Relaxed structures from a DFT study of Cu substituting for Si at the (101) twin boundary in MnP-type NiSi

They can include metastable forms and reference structures, such as a clean host or a free molecule. Learned potentials proposed many of the starting structures, and made any amorphous part.

A periodic cell (CuNi112Si111), relaxed in r2SCAN with the first 40 atoms held:
224
Lattice="6.6893 7.5588 0 -6.6893 7.5588 0 0 0 26.6576" pbc="T T T"
Si -4.18 5.128 0.208
Si 2.509 5.129 0.208
Si -0.836 4.463 0.3
Ni -2.244 6.385 0.345
Ni 0.572 6.385 0.345
Ni 4.445 6.385 0.345
Si -0.836 12.023 0.3
Ni 0.572 13.943 0.345
Ni -2.636 4.137 1.7
Ni 0.964 4.137 1.699
Ni -2.636 11.696 1.7
Ni 0.964 11.696 1.699
Si 0.841 1.821 1.822
Ni -4.182 7.773 1.778
Ni 2.507 7.773 1.778
Si -2.514 9.378 1.822
Si 0.841 9.38 1.822
Si 4.175 9.378 1.822
Ni -0.835 7.816 1.908
Ni 5.854 7.816 1.908
Ni -0.835 4.036 24.75
Ni -0.835 11.595 24.75
Si -2.514 5.599 24.836
Si 0.841 5.6 24.835
Si 4.175 5.599 24.836
Si 0.841 13.159 24.835
Ni 2.507 3.994 24.88
Ni 2.507 11.553 24.88
Ni -5.725 7.917 24.958
Ni -2.636 7.916 24.958
Ni 0.964 7.916 24.958
Ni 4.053 7.916 24.958
Ni -2.244 2.605 26.313
Ni 0.572 2.605 26.313
Ni -2.244 10.165 26.313
Ni 0.572 10.164 26.313
Si -0.836 8.243 26.357
Si 5.853 8.243 26.357
Si -4.18 8.908 26.449
Si 2.509 8.908 26.449
Si -2.507 6.304 2.585
Si 0.832 6.302 2.585
Si 4.183 6.303 2.586
Si 0.832 13.861 2.586
Si -0.837 4.368 3.195
Si -0.836 11.927 3.196
Si 2.508 4.403 3.316
Si 2.507 11.962 3.317
Si -4.182 8.861 3.831
Si 2.507 8.861 3.83
Si -0.837 1.301 3.887
Si -0.837 8.86 3.886
Ni -2.505 2.866 4.024
Ni 0.829 2.866 4.026
Ni -2.505 10.424 4.025
Ni 0.829 10.426 4.028
Ni -4.184 6.609 4.136
Ni -0.837 6.572 4.139
Ni 2.506 6.608 4.133
Ni -0.837 14.132 4.142
Ni -0.835 4.368 5.502
Ni 2.509 4.368 5.543
Ni -5.847 8.221 5.463
Ni -2.513 8.213 5.453
Ni 0.843 8.227 5.453
Ni 4.174 8.213 5.453
Ni -0.834 11.931 5.505
Ni 2.506 11.931 5.545
Si -2.504 5.949 5.688
Si 4.179 5.949 5.688
Si 0.836 5.96 5.693
Si 0.835 13.521 5.702
Si -2.515 2.854 6.293
Si 0.833 2.869 6.303
Si -2.499 10.413 6.293
Si 0.833 10.426 6.302
Si -4.182 8.499 7.036
Si -0.832 8.491 7.039
Si 2.504 8.495 7.045
Si 5.854 8.493 7.031
Si -0.823 5.407 7.648
Si -0.837 12.955 7.648
Si -4.184 5.402 7.661
Si 2.49 5.415 7.663
Ni -5.856 6.983 7.834
Ni -2.514 6.983 7.784
Ni 0.832 6.987 7.766
Ni 4.184 6.983 7.785
Ni -0.855 3.137 7.856
Ni 2.523 3.14 7.861
Ni -0.841 10.703 7.861
Ni 2.51 10.705 7.866
Ni 0.833 4.736 9.152
Ni -2.487 4.759 9.204
Ni 4.163 4.759 9.204
Ni 0.835 12.311 9.195
Ni -0.821 0.928 9.307
Ni -4.196 8.487 9.307
Ni -0.923 8.525 9.296
Ni 2.595 8.525 9.297
Si 0.835 2.498 9.436
Si 0.835 9.957 9.449
Si -2.539 10.082 9.51
Si 4.21 10.081 9.51
Si -2.489 6.952 10.021
Si 4.161 6.952 10.021
Si -5.855 6.97 10.153
Cu 0.836 7.054 10.236
Si -4.183 5.033 10.744
Si -0.763 5.175 10.734
Si 2.433 5.173 10.732
Si -0.835 12.593 10.745
Ni 0.834 3.559 11.411
Ni 0.835 11.069 11.412
Si -0.831 1.977 11.507
Si -4.189 9.537 11.508
Si -0.867 9.526 11.483
Si 2.536 9.526 11.484
Ni -2.467 3.614 11.564
Ni -4.034 7.207 11.637
Ni 5.705 7.208 11.638
Ni -2.55 11.173 11.564
Ni -1.13 7.245 11.764
Ni 2.801 7.244 11.764
Si 0.836 6.972 12.913
Ni -0.545 4.986 12.993
Ni 2.217 4.986 12.992
Si -5.853 6.906 13.006
Ni -0.532 12.514 12.987
Ni 2.203 12.514 12.987
Si -2.543 6.115 13.149
Si 4.214 6.115 13.149
Si -2.516 9.974 13.522
Si 4.188 9.973 13.522
Si 0.836 3.124 13.621
Si 0.836 10.667 13.633
Ni -0.554 1.192 13.674
Ni -4.464 8.751 13.674
Ni -0.566 8.779 13.681
Ni 2.238 8.779 13.682
Ni -0.969 3.425 15.022
Ni 2.641 3.424 15.024
Ni -0.972 10.986 15.03
Ni 2.642 10.985 15.031
Ni -2.511 7.342 15.101
Ni 4.18 7.342 15.102
Si -4.183 5.742 15.157
Si -0.843 5.739 15.16
Si 2.512 5.738 15.159
Ni -5.854 7.303 15.232
Ni 0.835 7.297 15.192
Si -0.838 13.301 15.157
Si -0.835 1.26 15.91
Si -4.183 8.818 15.91
Si -0.831 8.814 15.912
Si 2.502 8.814 15.913
Si 0.835 3.196 16.517
Si 0.835 10.753 16.52
Si -2.504 3.163 16.645
Si -2.511 10.721 16.645
Si -2.505 6.263 17.159
Si 0.836 6.272 17.194
Si 4.177 6.263 17.159
Si 0.835 13.826 17.216
Ni -0.825 4.7 17.356
Ni 2.498 4.7 17.355
Ni -0.831 12.258 17.353
Ni 2.502 12.258 17.353
Ni 0.835 0.993 17.466
Ni -2.506 8.515 17.462
Ni 0.835 8.549 17.465
Ni 4.181 8.515 17.462
Ni 0.833 3.199 18.83
Ni -4.174 6.914 18.784
Ni -0.839 6.912 18.787
Ni 2.509 6.916 18.783
Ni 5.844 6.911 18.788
Ni 0.833 10.761 18.83
Ni -2.508 3.203 18.872
Ni -2.511 10.762 18.872
Si -0.837 1.612 19.021
Si -4.183 9.178 19.008
Si -0.837 9.172 19.021
Si 2.506 9.18 19.008
Si -0.831 4.707 19.628
Si 2.503 4.713 19.623
Si -0.834 12.266 19.626
Si 2.506 12.271 19.622
Si -5.857 6.639 20.355
Si -2.505 6.633 20.36
Si 0.833 6.638 20.358
Si 4.181 6.634 20.36
Si 0.836 2.174 20.963
Si -2.508 9.726 20.977
Si 0.836 9.734 20.962
Si 4.183 9.726 20.977
Ni -4.181 8.143 21.112
Ni 2.508 8.144 21.113
Ni -2.514 4.432 21.199
Ni 0.842 4.434 21.198
Ni -0.834 8.145 21.153
Ni 5.854 8.145 21.153
Ni -2.515 11.991 21.199
Ni 0.842 11.995 21.195
Ni -0.836 2.793 22.518
Ni -4.183 10.388 22.523
Ni -0.836 10.352 22.517
Ni 2.506 10.388 22.523
Ni -5.86 6.644 22.628
Ni -2.504 6.643 22.628
Ni 0.83 6.644 22.63
Ni 4.185 6.643 22.629
Si -4.182 5.081 22.828
Si -0.837 5.08 22.772
Si 2.507 5.08 22.828
Si -0.837 12.638 22.772
Si -4.182 8.18 23.341
Si 2.507 8.181 23.341
Si -0.836 8.146 23.463
Si 5.853 8.146 23.463
Si 0.832 2.522 24.073
Si -2.506 10.082 24.073
Si 0.832 10.081 24.072
Si 4.183 10.082 24.073

A periodic cell (CuNi112Si111), relaxed in r2SCAN with the first 40 atoms held:
224
Lattice="6.6893 7.5588 0 -6.6893 7.5588 0 0 0 26.6576" pbc="T T T"
Si -4.18 5.128 0.208
Si 2.509 5.129 0.208
Si -0.836 4.463 0.3
Ni -2.244 6.385 0.345
Ni 0.572 6.385 0.345
Ni 4.445 6.385 0.345
Si -0.836 12.023 0.3
Ni 0.572 13.943 0.345
Ni -2.636 4.137 1.7
Ni 0.964 4.137 1.699
Ni -2.636 11.696 1.7
Ni 0.964 11.696 1.699
Si 0.841 1.821 1.822
Ni -4.182 7.773 1.778
Ni 2.507 7.773 1.778
Si -2.514 9.378 1.822
Si 0.841 9.38 1.822
Si 4.175 9.378 1.822
Ni -0.835 7.816 1.908
Ni 5.854 7.816 1.908
Ni -0.835 4.036 24.75
Ni -0.835 11.595 24.75
Si -2.514 5.599 24.836
Si 0.841 5.6 24.835
Si 4.175 5.599 24.836
Si 0.841 13.159 24.835
Ni 2.507 3.994 24.88
Ni 2.507 11.553 24.88
Ni -5.725 7.917 24.958
Ni -2.636 7.916 24.958
Ni 0.964 7.916 24.958
Ni 4.053 7.916 24.958
Ni -2.244 2.605 26.313
Ni 0.572 2.605 26.313
Ni -2.244 10.165 26.313
Ni 0.572 10.164 26.313
Si -0.836 8.243 26.357
Si 5.853 8.243 26.357
Si -4.18 8.908 26.449
Si 2.509 8.908 26.449
Si -2.505 6.303 2.585
Si 0.834 6.302 2.585
Si 4.184 6.304 2.586
Si 0.834 13.861 2.585
Si -0.835 4.367 3.193
Si -0.835 11.927 3.195
Si 2.509 4.403 3.316
Si 2.509 11.96 3.317
Si -4.179 8.861 3.828
Si 2.509 8.861 3.834
Si -0.837 1.303 3.885
Si -0.829 8.861 3.883
Ni -2.504 2.865 4.033
Ni 0.832 2.867 4.024
Ni -2.5 10.425 4.024
Ni 0.833 10.425 4.033
Ni -4.181 6.608 4.133
Ni -0.833 6.573 4.138
Ni 2.507 6.61 4.138
Ni -0.833 14.133 4.14
Ni -2.501 8.213 5.444
Ni -0.825 4.367 5.501
Ni 2.512 4.373 5.543
Ni -5.848 8.216 5.45
Ni 0.844 8.222 5.471
Ni 4.181 8.217 5.465
Ni -0.832 11.928 5.505
Ni 2.512 11.924 5.546
Si -2.5 5.946 5.678
Si 0.838 5.961 5.697
Si 4.188 5.953 5.683
Si 0.839 13.515 5.698
Si -2.492 2.863 6.306
Si 0.841 2.86 6.298
Si -2.503 10.415 6.291
Si 0.829 10.43 6.314
Si -0.82 0.934 7.038
Si -4.176 8.496 7.002
Si -0.836 8.5 7.038
Si 2.51 8.502 7.041
Si -4.174 5.407 7.648
Si -0.83 5.39 7.636
Si -0.829 12.956 7.641
Si 2.513 5.409 7.655
Ni -5.851 6.979 7.824
Ni -2.496 6.98 7.77
Ni 0.834 6.991 7.825
Ni 4.188 6.99 7.785
Ni -0.814 3.13 7.876
Ni 2.522 3.147 7.857
Ni -0.863 10.697 7.88
Ni 2.521 10.699 7.876
Ni -2.503 4.731 9.192
Ni 0.837 4.795 9.182
Ni 4.196 4.763 9.193
Ni -4.171 8.474 9.221
Ni 0.856 12.347 9.195
Ni -0.802 0.925 9.307
Ni -0.845 8.503 9.309
Ni 2.499 8.492 9.307
Si 0.829 10.057 9.443
Si 0.896 2.489 9.506
Si 4.2 10.038 9.503
Si -2.559 10.075 9.593
Si -2.527 6.967 9.998
Si 4.184 6.957 10.017
Si 0.832 6.991 10.143
Si -5.786 7.039 10.162
Si -0.849 5.076 10.744
Si -0.792 12.648 10.741
Si -4.167 5.017 10.757
Si 2.512 5.015 10.754
Ni 0.762 3.628 11.412
Ni 0.826 11.092 11.421
Si -0.789 1.968 11.502
Cu -4.108 9.532 11.473
Si -0.882 9.546 11.505
Si 2.521 9.541 11.504
Ni -2.477 3.566 11.558
Ni -0.994 7.218 11.632
Ni 2.643 7.215 11.633
Ni 5.73 7.22 11.632
Ni -2.414 11.282 11.613
Ni -3.987 7.121 11.664
Ni -0.567 4.992 13.01
Ni 2.22 4.96 12.986
Si -5.81 6.941 12.991
Si 0.831 6.902 13.006
Ni 2.233 12.496 13.002
Ni -0.496 12.562 13.002
Si 4.194 6.126 13.085
Si -2.509 6.162 13.149
Si -2.578 9.887 13.456
Si 4.184 9.959 13.534
Si 0.849 3.097 13.59
Si 0.824 10.664 13.637
Ni -0.551 1.187 13.671
Ni -4.502 8.744 13.736
Ni -0.569 8.742 13.665
Ni 2.226 8.746 13.666
Ni -0.96 3.423 15.021
Ni 2.636 3.417 15.035
Ni -1.006 10.964 14.997
Ni 2.634 10.971 15.03
Si 2.515 5.732 15.146
Ni -2.527 7.348 15.112
Ni 4.179 7.335 15.073
Si -4.192 5.735 15.158
Si -0.848 5.748 15.167
Ni -5.881 7.278 15.241
Ni 0.841 7.302 15.228
Si -0.866 13.278 15.167
Si -0.838 1.254 15.906
Si -4.203 8.808 15.933
Si -0.842 8.81 15.901
Si 2.506 8.811 15.906
Si 0.831 3.189 16.519
Si 0.814 10.748 16.506
Si -2.506 3.156 16.638
Si -2.515 10.711 16.641
Si 4.174 6.261 17.15
Si -2.516 6.256 17.157
Si 0.834 6.264 17.209
Si 0.82 13.812 17.221
Ni -0.833 4.697 17.356
Ni 2.496 4.695 17.354
Ni -0.844 12.245 17.36
Ni 2.494 12.251 17.353
Ni 0.819 0.983 17.478
Ni -2.511 8.509 17.466
Ni 0.829 8.549 17.462
Ni 4.179 8.509 17.459
Ni 0.827 3.196 18.832
Ni -4.183 6.907 18.785
Ni -0.847 6.906 18.789
Ni 2.511 6.912 18.783
Ni 5.836 6.907 18.794
Ni 0.826 10.755 18.825
Ni -2.514 3.2 18.869
Ni -2.514 10.754 18.872
Si -0.846 1.609 19.025
Si -4.189 9.173 19.009
Si -0.841 9.166 19.02
Si 2.501 9.177 19.003
Si -0.836 4.703 19.628
Si 2.502 4.707 19.621
Si -0.841 12.261 19.63
Si 2.5 12.265 19.622
Si -5.863 6.635 20.357
Si -2.511 6.631 20.361
Si 0.831 6.635 20.356
Si 4.176 6.628 20.363
Si 0.833 2.171 20.964
Si -2.511 9.721 20.977
Si 0.831 9.731 20.96
Si 4.178 9.724 20.975
Ni -4.186 8.139 21.114
Ni 2.504 8.143 21.111
Ni -2.518 4.429 21.199
Ni 0.84 4.432 21.197
Ni -0.837 8.141 21.154
Ni 5.85 8.142 21.155
Ni -2.519 11.986 21.203
Ni 0.838 11.99 21.196
Ni -0.838 2.791 22.517
Ni -4.185 10.386 22.524
Ni -0.838 10.35 22.517
Ni 2.503 10.386 22.522
Ni -5.862 6.643 22.63
Ni -2.507 6.641 22.629
Ni 0.828 6.643 22.629
Ni 4.182 6.642 22.63
Si -4.185 5.079 22.827
Si -0.839 5.078 22.771
Si 2.505 5.079 22.829
Si -0.839 12.637 22.772
Si -4.183 8.18 23.342
Si 2.506 8.18 23.341
Si -0.837 8.145 23.463
Si 5.851 8.145 23.464
Si 0.831 2.522 24.072
Si -2.507 10.082 24.073
Si 0.83 10.08 24.072
Si 4.181 10.082 24.073

A periodic cell (CuNi112Si111), relaxed in r2SCAN with the first 40 atoms held:
224
Lattice="6.6893 7.5588 0 -6.6893 7.5588 0 0 0 26.6576" pbc="T T T"
Si -4.18 5.128 0.208
Si 2.509 5.129 0.208
Si -0.836 4.463 0.3
Ni -2.244 6.385 0.345
Ni 0.572 6.385 0.345
Ni 4.445 6.385 0.345
Si -0.836 12.023 0.3
Ni 0.572 13.943 0.345
Ni -2.636 4.137 1.7
Ni 0.964 4.137 1.699
Ni -2.636 11.696 1.7
Ni 0.964 11.696 1.699
Si 0.841 1.821 1.822
Ni -4.182 7.773 1.778
Ni 2.507 7.773 1.778
Si -2.514 9.378 1.822
Si 0.841 9.38 1.822
Si 4.175 9.378 1.822
Ni -0.835 7.816 1.908
Ni 5.854 7.816 1.908
Ni -0.835 4.036 24.75
Ni -0.835 11.595 24.75
Si -2.514 5.599 24.836
Si 0.841 5.6 24.835
Si 4.175 5.599 24.836
Si 0.841 13.159 24.835
Ni 2.507 3.994 24.88
Ni 2.507 11.553 24.88
Ni -5.725 7.917 24.958
Ni -2.636 7.916 24.958
Ni 0.964 7.916 24.958
Ni 4.053 7.916 24.958
Ni -2.244 2.605 26.313
Ni 0.572 2.605 26.313
Ni -2.244 10.165 26.313
Ni 0.572 10.164 26.313
Si -0.836 8.243 26.357
Si 5.853 8.243 26.357
Si -4.18 8.908 26.449
Si 2.509 8.908 26.449
Si -2.507 6.303 2.585
Si 0.83 6.301 2.585
Si 4.182 6.304 2.586
Si 0.83 13.861 2.585
Si -0.837 4.366 3.197
Si -0.838 11.927 3.195
Si 2.506 4.404 3.316
Si 2.506 11.961 3.315
Si -4.188 8.862 3.828
Si 2.508 8.863 3.829
Si -0.838 1.301 3.89
Si -0.84 8.861 3.884
Ni -2.506 2.865 4.033
Ni 0.827 2.867 4.033
Ni -2.509 10.425 4.024
Ni 0.827 10.426 4.024
Ni -4.187 6.609 4.132
Ni -0.838 6.573 4.139
Ni 2.503 6.61 4.134
Ni -0.837 14.134 4.143
Ni -2.526 8.214 5.445
Ni -0.837 4.367 5.505
Ni 2.506 4.37 5.545
Ni -5.846 8.222 5.47
Ni 0.844 8.217 5.45
Ni 4.171 8.219 5.465
Ni -0.837 11.932 5.504
Ni 2.499 11.926 5.543
Si -2.513 5.947 5.678
Si 0.833 5.958 5.699
Si 4.178 5.954 5.682
Si 0.833 13.521 5.698
Si -2.52 2.864 6.306
Si 0.838 2.872 6.313
Si -2.51 10.416 6.291
Si 0.825 10.42 6.298
Si -4.181 8.508 7.043
Si -0.84 8.491 6.998
Si 2.492 8.5 7.042
Si 5.853 8.497 7.036
Si -4.19 5.399 7.65
Si -0.845 5.401 7.634
Si -0.844 12.962 7.643
Si 2.498 5.406 7.654
Ni -5.857 6.992 7.826
Ni -2.523 6.982 7.77
Ni 0.829 6.981 7.825
Ni 4.172 6.991 7.784
Ni -0.85 3.139 7.871
Ni 2.533 3.143 7.884
Ni -0.853 10.704 7.853
Ni 2.484 10.693 7.88
Ni -2.51 4.734 9.192
Ni 0.814 4.79 9.195
Ni 4.17 4.765 9.194
Ni -0.844 8.476 9.222
Ni 0.833 12.355 9.184
Ni -0.825 0.934 9.307
Ni -4.172 8.505 9.309
Ni 2.475 8.486 9.306
Si 0.843 2.501 9.444
Si 4.163 10.039 9.501
Si 0.777 10.051 9.508
Si -2.458 10.077 9.593
Si -2.489 6.969 9.996
Si 4.179 6.959 10.015
Si -5.85 6.994 10.146
Si 0.768 7.043 10.164
Si -4.167 5.079 10.746
Si 2.462 5.093 10.741
Si -0.849 5.022 10.76
Si -0.838 12.576 10.757
Ni 0.844 3.537 11.423
Ni 0.912 11.19 11.414
Si -0.851 1.983 11.502
Si -4.138 9.55 11.504
Cu -0.909 9.536 11.472
Si 2.461 9.53 11.5
Ni -2.541 3.569 11.555
Ni -4.019 7.221 11.633
Ni 2.634 7.223 11.632
Ni 5.716 7.217 11.635
Ni -2.606 11.286 11.611
Ni -1.034 7.126 11.666
Ni -0.56 4.943 13.004
Ni 2.168 5.008 13.002
Si -5.846 6.909 13.003
Si 0.794 6.948 12.988
Ni -0.546 12.525 12.988
Ni 2.24 12.556 13.012
Si 4.167 6.129 13.087
Si -2.507 6.167 13.152
Si -2.438 9.892 13.452
Si 4.178 9.966 13.532
Si 0.85 3.111 13.639
Si 0.824 10.664 13.595
Ni -0.554 1.193 13.664
Ni -4.447 8.747 13.664
Ni -0.514 8.749 13.734
Ni 2.223 8.753 13.669
Ni -0.962 3.417 15.029
Ni 2.683 3.407 14.996
Ni -0.969 10.979 15.032
Ni 2.635 10.985 15.022
Ni 4.18 7.338 15.075
Ni -2.49 7.351 15.115
Si -0.846 13.293 15.148
Si -0.826 5.738 15.159
Si 2.536 5.72 15.167
Si -4.17 5.751 15.168
Ni -5.858 7.304 15.225
Ni 0.865 7.282 15.239
Si -0.834 1.255 15.904
Si -4.175 8.812 15.901
Si -0.812 8.811 15.931
Si 2.512 8.817 15.905
Si 0.858 3.192 16.504
Si 0.839 10.751 16.516
Si -2.508 3.159 16.639
Si -2.5 10.713 16.644
Si -2.5 6.257 17.159
Si 0.853 6.257 17.22
Si 4.188 6.263 17.151
Si 0.839 13.826 17.208
Ni -0.818 4.693 17.353
Ni 2.516 4.688 17.359
Ni -0.822 12.255 17.354
Ni 2.505 12.258 17.355
Ni 0.841 0.993 17.461
Ni -2.501 8.51 17.466
Ni 0.852 8.544 17.477
Ni 4.187 8.511 17.458
Ni 0.842 3.197 18.824
Ni -4.172 6.91 18.785
Ni -0.835 6.904 18.789
Ni 2.525 6.912 18.79
Ni 5.85 6.91 18.787
Ni 0.84 10.756 18.831
Ni -2.504 3.201 18.869
Ni -2.503 10.755 18.872
Si -0.831 1.612 19.016
Si -4.178 9.174 19.006
Si -0.829 9.166 19.022
Si 2.516 9.177 19.011
Si -0.827 4.702 19.626
Si 2.513 4.709 19.625
Si -0.829 12.261 19.625
Si 2.509 12.268 19.623
Si -5.854 6.636 20.356
Si -2.501 6.631 20.361
Si 0.839 6.636 20.357
Si 4.19 6.629 20.363
Si 0.841 2.173 20.959
Si -2.502 9.722 20.977
Si 0.839 9.731 20.963
Si 4.187 9.725 20.975
Ni -4.178 8.141 21.112
Ni 2.514 8.142 21.114
Ni -2.51 4.43 21.199
Ni 0.846 4.432 21.196
Ni -0.829 8.142 21.156
Ni 5.859 8.145 21.152
Ni -2.508 11.987 21.203
Ni 0.845 11.991 21.197
Ni -0.833 2.792 22.516
Ni -4.181 10.386 22.523
Ni -0.834 10.351 22.519
Ni 2.508 10.386 22.523
Ni -5.857 6.643 22.629
Ni -2.502 6.642 22.629
Ni 0.833 6.643 22.63
Ni 4.188 6.642 22.631
Si -4.179 5.079 22.827
Si -0.834 5.078 22.772
Si 2.51 5.079 22.828
Si -0.833 12.637 22.773
Si -4.181 8.18 23.341
Si 2.509 8.18 23.342
Si -0.835 8.145 23.464
Si 5.854 8.146 23.462
Si 0.834 2.522 24.072
Si -2.505 10.082 24.073
Si 0.833 10.081 24.073
Si 4.185 10.082 24.072

A periodic cell (CuNi112Si111), relaxed in r2SCAN with the first 40 atoms held:
224
Lattice="6.6893 7.5588 0 -6.6893 7.5588 0 0 0 26.6576" pbc="T T T"
Si -4.18 5.128 0.208
Si 2.509 5.129 0.208
Si -0.836 4.463 0.3
Ni -2.244 6.385 0.345
Ni 0.572 6.385 0.345
Ni 4.445 6.385 0.345
Si -0.836 12.023 0.3
Ni 0.572 13.943 0.345
Ni -2.636 4.137 1.7
Ni 0.964 4.137 1.699
Ni -2.636 11.696 1.7
Ni 0.964 11.696 1.699
Si 0.841 1.821 1.822
Ni -4.182 7.773 1.778
Ni 2.507 7.773 1.778
Si -2.514 9.378 1.822
Si 0.841 9.38 1.822
Si 4.175 9.378 1.822
Ni -0.835 7.816 1.908
Ni 5.854 7.816 1.908
Ni -0.835 4.036 24.75
Ni -0.835 11.595 24.75
Si -2.514 5.599 24.836
Si 0.841 5.6 24.835
Si 4.175 5.599 24.836
Si 0.841 13.159 24.835
Ni 2.507 3.994 24.88
Ni 2.507 11.553 24.88
Ni -5.725 7.917 24.958
Ni -2.636 7.916 24.958
Ni 0.964 7.916 24.958
Ni 4.053 7.916 24.958
Ni -2.244 2.605 26.313
Ni 0.572 2.605 26.313
Ni -2.244 10.165 26.313
Ni 0.572 10.164 26.313
Si -0.836 8.243 26.357
Si 5.853 8.243 26.357
Si -4.18 8.908 26.449
Si 2.509 8.908 26.449
Si -2.506 6.304 2.586
Si 0.834 6.302 2.585
Si 4.183 6.303 2.585
Si 0.829 13.861 2.586
Si -0.835 4.369 3.194
Si -0.837 11.926 3.198
Si 2.508 4.403 3.318
Si 2.507 11.963 3.315
Si -4.183 8.86 3.83
Si 2.507 8.862 3.829
Si -0.836 1.302 3.884
Si -0.836 8.86 3.885
Ni -2.505 2.867 4.024
Ni 0.83 2.866 4.028
Ni -2.506 10.424 4.028
Ni 0.829 10.425 4.027
Ni -4.186 6.608 4.135
Ni -0.834 6.573 4.14
Ni 2.508 6.61 4.137
Ni -0.839 14.133 4.143
Ni -0.832 4.37 5.503
Ni 2.509 4.371 5.549
Ni -5.849 8.217 5.463
Ni -2.513 8.215 5.455
Ni 0.845 8.217 5.463
Ni 4.176 8.214 5.453
Ni -0.835 11.93 5.508
Ni 2.506 11.929 5.544
Si -2.507 5.949 5.679
Si 0.838 5.958 5.698
Si 4.182 5.955 5.698
Si 0.834 13.516 5.698
Si -2.507 2.856 6.29
Si 0.834 2.864 6.301
Si -2.507 10.418 6.294
Si 0.832 10.423 6.301
Si -4.184 8.5 7.033
Si -0.832 8.494 7.029
Si 2.513 8.495 7.035
Si 5.848 8.489 7.031
Si -0.831 5.397 7.641
Si -4.191 5.405 7.654
Si 2.515 5.406 7.663
Si -0.846 12.958 7.65
Ni -5.859 6.988 7.826
Ni -2.51 6.989 7.775
Ni 0.835 6.988 7.826
Ni 4.18 6.984 7.818
Ni -0.847 3.139 7.861
Ni 2.517 3.141 7.871
Ni -0.847 10.697 7.866
Ni 2.516 10.701 7.865
Ni -2.507 4.744 9.189
Ni 0.852 4.79 9.198
Ni 4.183 4.756 9.217
Ni 0.817 12.349 9.198
Ni -4.181 8.5 9.299
Ni -0.835 8.5 9.3
Ni 2.509 8.488 9.292
Ni 5.854 8.488 9.293
Si 0.831 2.497 9.432
Si 0.84 10.055 9.433
Si -2.508 10.07 9.515
Si 4.181 10.052 9.492
Si -2.508 6.952 9.997
Si -5.834 6.994 10.134
Si 0.816 6.993 10.133
Si 4.181 6.957 10.087
Si -4.179 5.058 10.741
Si -0.838 5.058 10.742
Si 2.509 5.077 10.827
Si -0.836 12.636 10.828
Ni 0.798 3.526 11.405
Ni 0.872 11.084 11.405
Si -0.85 1.962 11.496
Si 2.519 9.52 11.496
Si -4.185 9.555 11.512
Si -0.835 9.554 11.512
Ni -2.51 3.568 11.556
Ni -4.021 7.231 11.626
Ni -0.997 7.23 11.627
Ni 2.549 7.238 11.607
Ni 5.812 7.239 11.608
Ni -2.509 11.168 11.554
Ni 2.029 4.933 13.025
Ni -0.598 4.958 12.986
Si -5.819 6.898 13.019
Si 0.803 6.896 13.02
Ni -0.356 12.493 13.027
Ni 2.27 12.516 12.985
Cu 4.181 5.956 13.071
Si -2.509 6.231 13.136
Si 4.181 9.916 13.522
Si -2.508 10.05 13.537
Si 0.809 3.081 13.633
Si 0.864 10.64 13.633
Ni -0.55 1.174 13.669
Ni 2.223 8.732 13.669
Ni -4.429 8.753 13.677
Ni -0.588 8.753 13.677
Ni -0.995 3.418 15.024
Ni 2.618 3.429 15.04
Ni -0.946 10.988 15.038
Ni 2.667 10.976 15.025
Si 2.564 5.761 15.086
Ni -2.51 7.354 15.125
Ni 4.18 7.381 15.097
Si -0.895 13.319 15.087
Si -4.173 5.74 15.153
Si -0.847 5.74 15.154
Ni -5.847 7.31 15.232
Ni 0.829 7.31 15.233
Si -0.837 1.257 15.912
Si -4.185 8.827 15.918
Si -0.832 8.827 15.918
Si 2.509 8.815 15.913
Si 0.822 3.199 16.519
Si 0.849 10.758 16.519
Si -2.508 10.727 16.635
Si -2.508 3.155 16.659
Si 4.181 6.274 17.122
Si -2.508 6.262 17.164
Si 0.846 6.263 17.197
Si 0.827 13.822 17.197
Ni 2.507 4.706 17.344
Ni -0.833 12.265 17.344
Ni -0.826 4.7 17.359
Ni 2.499 12.259 17.359
Ni 0.831 0.992 17.47
Ni -2.507 8.518 17.466
Ni 4.183 8.519 17.477
Ni 0.839 8.55 17.47
Ni 0.832 3.201 18.832
Ni -4.182 6.913 18.784
Ni -0.836 6.91 18.788
Ni 2.52 6.912 18.781
Ni 5.841 6.909 18.785
Ni 0.835 10.76 18.832
Ni -2.509 3.207 18.885
Ni -2.509 10.756 18.869
Si -0.838 1.611 19.024
Si -4.185 9.178 19.006
Si -0.834 9.171 19.02
Si 2.507 9.178 19.01
Si -0.83 4.71 19.629
Si 2.51 4.711 19.612
Si -0.837 12.264 19.617
Si 2.502 12.274 19.624
Si -5.862 6.638 20.354
Si -2.506 6.637 20.357
Si 0.839 6.638 20.354
Si 4.183 6.631 20.36
Si 0.837 2.174 20.962
Si -2.507 9.724 20.974
Si 0.835 9.733 20.962
Si 4.182 9.725 20.98
Ni -4.183 8.142 21.111
Ni 2.509 8.142 21.114
Ni -2.514 4.433 21.198
Ni 0.847 4.434 21.194
Ni -0.832 8.143 21.152
Ni 5.854 8.144 21.155
Ni -2.514 11.988 21.199
Ni 0.838 11.993 21.194
Ni -0.834 2.793 22.517
Ni -4.182 10.386 22.523
Ni -0.837 10.351 22.517
Ni 2.504 10.387 22.523
Ni -5.861 6.643 22.628
Ni -2.504 6.641 22.627
Ni 0.831 6.643 22.628
Ni 4.185 6.642 22.629
Si -4.183 5.08 22.826
Si -0.835 5.079 22.771
Si 2.509 5.079 22.827
Si -0.838 12.637 22.771
Si -4.182 8.179 23.34
Si 2.507 8.18 23.342
Si -0.837 8.145 23.461
Si 5.853 8.146 23.464
Si 0.833 2.522 24.072
Si -2.506 10.081 24.073
Si 0.831 10.081 24.072
Si 4.183 10.083 24.072
